Relaxed crystal structures

SrBiO3 (R3), relaxed in r2SCAN:
{"group": "R3", "cell": {"a": 6.055, "c": 14.904}, "sites": [["Sr", "3a", 0, 0, 0.265], ["Sr", "3a", 0, 0, 0.7648], ["Bi", "3a", 0, 0, -0.0003], ["Bi", "3a", 0, 0, 0.4955], ["O", "9b", 0.589, 0.9954, 0.2345], ["O", "9b", 0.4212, 0.0307, 0.7397]]}

RaSbO3 (Fm-3m), relaxed in r2SCAN:
{"group": "Fm-3m", "cell": {"a": 8.572}, "sites": [["Ra", "8c", 0.25, 0.25, 0.25], ["Sb", "4a", 0, 0, 0], ["Sb", "4b", 0.5, 0.5, 0.5], ["O", "24e", 0.2642, 0, 0]]}

CuAsO3 (R3c), no spin, relaxed in r2SCAN:
{"group": "R3c", "cell": {"a": 5.069, "c": 14.782}, "sites": [["Cu", "6a", 0, 0, 0.994], ["As", "6a", 0, 0, 0.276], ["O", "18b", -0.0056, 0.3464, 0.0689]]}
